Relaxed point defects in HgCd5O6 (C2/m)

Each is one defect in a periodic cell, named by the atoms that it adds and removes. Nearby atoms may have rearranged, and its site needn't be the most stable one. Unless it was free, the lattice is the bulk crystal's, which may come from another functional.

One interstitial Si atom (Cd30Hg6O36Si), relaxed in r2SCAN with the lattice free:
73
Lattice="0.0022 10.1543 -0.0502 8.9582 -5.0762 0.0523 10.0007 0.0564 -10.9622" pbc="T T T"
Hg 12.976 5.065 -10.963
Cd 13.059 1.724 -10.94
Cd 9.995 3.443 -10.926
Cd 9.973 6.858 -10.916
Cd 16.033 3.281 -10.808
Cd 16.075 -3.518 -10.475
O 13.953 6.665 -9.805
O 14.204 -0.115 -9.731
O 11.117 8.393 -9.577
O 17.111 -1.806 -9.463
O 14.124 3.237 -9.49
O 10.896 5.088 -9.543
O 11.295 1.78 -9.423
O 17.076 1.76 -9.425
O 16.832 4.948 -9.322
Cd 12.059 -0.035 -8.27
Cd 9.167 1.636 -8.272
Cd 12.01 6.739 -8.287
Cd 9.137 8.465 -8.265
Cd 15.016 -1.628 -8.175
Cd 12.05 3.444 -8.219
Cd 9.041 5.065 -8.227
Cd 15.077 1.672 -8.134
Cd 14.967 4.99 -8.125
O 12.977 -1.75 -6.982
O 13.059 5.053 -6.97
O 10.131 -0.023 -6.927
O 6.893 1.818 -6.918
O 9.948 3.293 -6.893
O 7.165 5.114 -6.908
O 10.029 6.789 -6.837
O 13.085 1.573 -6.714
O 6.973 8.376 -6.662
Hg 8.038 0.127 -5.674
Cd 10.929 1.701 -5.601
Cd 8.017 3.381 -5.555
Hg 10.962 5.125 -5.56
Cd 13.936 -3.321 -5.525
Cd 11.03 -1.685 -5.508
Cd 13.925 3.435 -5.472
Hg 5.026 5.093 -5.512
Cd 8.093 6.763 -5.497
O 11.889 3.465 -4.336
O 5.931 3.534 -4.233
O 12.049 -3.265 -4.123
O 5.829 0.177 -4.063
O 8.971 1.729 -4.085
O 9.236 -1.906 -3.991
O 11.791 -0.07 -4.008
O 8.847 5.098 -4.029
O 5.943 7.158 -3.837
Cd 7.372 -1.157 -3.172
Cd 3.258 6.847 -3.005
Cd 4.011 0.09 -2.814
Cd 3.95 3.468 -2.808
Cd 10.158 -3.452 -2.72
Cd 9.9 0.011 -2.677
Cd 6.86 1.728 -2.749
Cd 9.812 3.479 -2.681
Cd 7.103 4.795 -2.734
Si 5.731 7.129 -2.209
O 5.249 5.619 -1.742
O 4.591 8.201 -1.74
O 7.147 -2.704 -1.458
O 2.251 0.007 -1.526
O 4.863 1.997 -1.425
O 7.772 3.171 -1.369
O 1.717 6.898 -1.431
O 7.875 0.064 -1.252
O 1.934 3.502 -1.272
Hg 8.897 -4.712 -0.219
Cd 2.901 8.424 -0.055
Hg 6.039 -0.071 -0.009
